Relaxed surfaces of BaRuP (P4/nmm)

Miller indices refer to the conventional cell with roughly a = 4.1 Å, c = 9.4 Å. A slab's termination, or an adsorbate's site, needn't be the most stable one. Unless it was free, the lattice is the bulk crystal's, which may come from another functional.

A (001) slab with CO added as an adsorbate (Ba8COP8Ru8), relaxed in RPBE with the first 16 atoms held:
26
Lattice="8.0832 0 0 0 8.0832 0 0 0 21.57" pbc="T T F"
Ba 1.01 1.01 6.706
Ba 5.052 1.01 6.706
Ba 1.01 5.052 6.706
Ba 5.052 5.052 6.706
P 3.031 3.031 8.338
P 7.073 3.031 8.338
P 3.031 7.073 8.338
P 7.073 7.073 8.338
Ru 3.031 1.01 9.535
Ru 7.073 1.01 9.535
Ru 1.01 3.031 9.535
Ru 5.052 3.031 9.535
Ru 3.031 5.052 9.535
Ru 7.073 5.052 9.535
Ru 1.01 7.073 9.535
Ru 5.052 7.073 9.535
P 1.021 1.01 10.724
P 5.054 1.01 10.738
P 1.004 5.052 10.722
P 5.051 5.052 10.721
Ba 7.033 3.045 12.414
Ba 3.007 3.062 12.424
Ba 3.007 7.042 12.424
Ba 7.033 7.059 12.414
C 0.869 1.01 12.622
O 1.922 1.01 13.478

A (001) slab with CO added as an adsorbate (Ba8COP8Ru8), relaxed in RPBE with the first 16 atoms held:
26
Lattice="8.0832 0 0 0 8.0832 0 0 0 21.57" pbc="T T F"
Ba 1.01 1.01 6.706
Ba 5.052 1.01 6.706
Ba 1.01 5.052 6.706
Ba 5.052 5.052 6.706
P 3.031 3.031 8.338
P 7.073 3.031 8.338
P 3.031 7.073 8.338
P 7.073 7.073 8.338
Ru 3.031 1.01 9.535
Ru 7.073 1.01 9.535
Ru 1.01 3.031 9.535
Ru 5.052 3.031 9.535
Ru 3.031 5.052 9.535
Ru 7.073 5.052 9.535
Ru 1.01 7.073 9.535
Ru 5.052 7.073 9.535
P 1.008 1.008 10.691
P 5.052 1.014 10.735
P 5.051 5.048 10.735
P 1.011 5.053 10.739
Ba 3.019 3.013 12.368
Ba 7.083 3.023 12.379
Ba 3.051 7.087 12.408
Ba 7.095 7.123 12.418
C 0.902 0.658 13.746
O 1.897 1.156 14.26
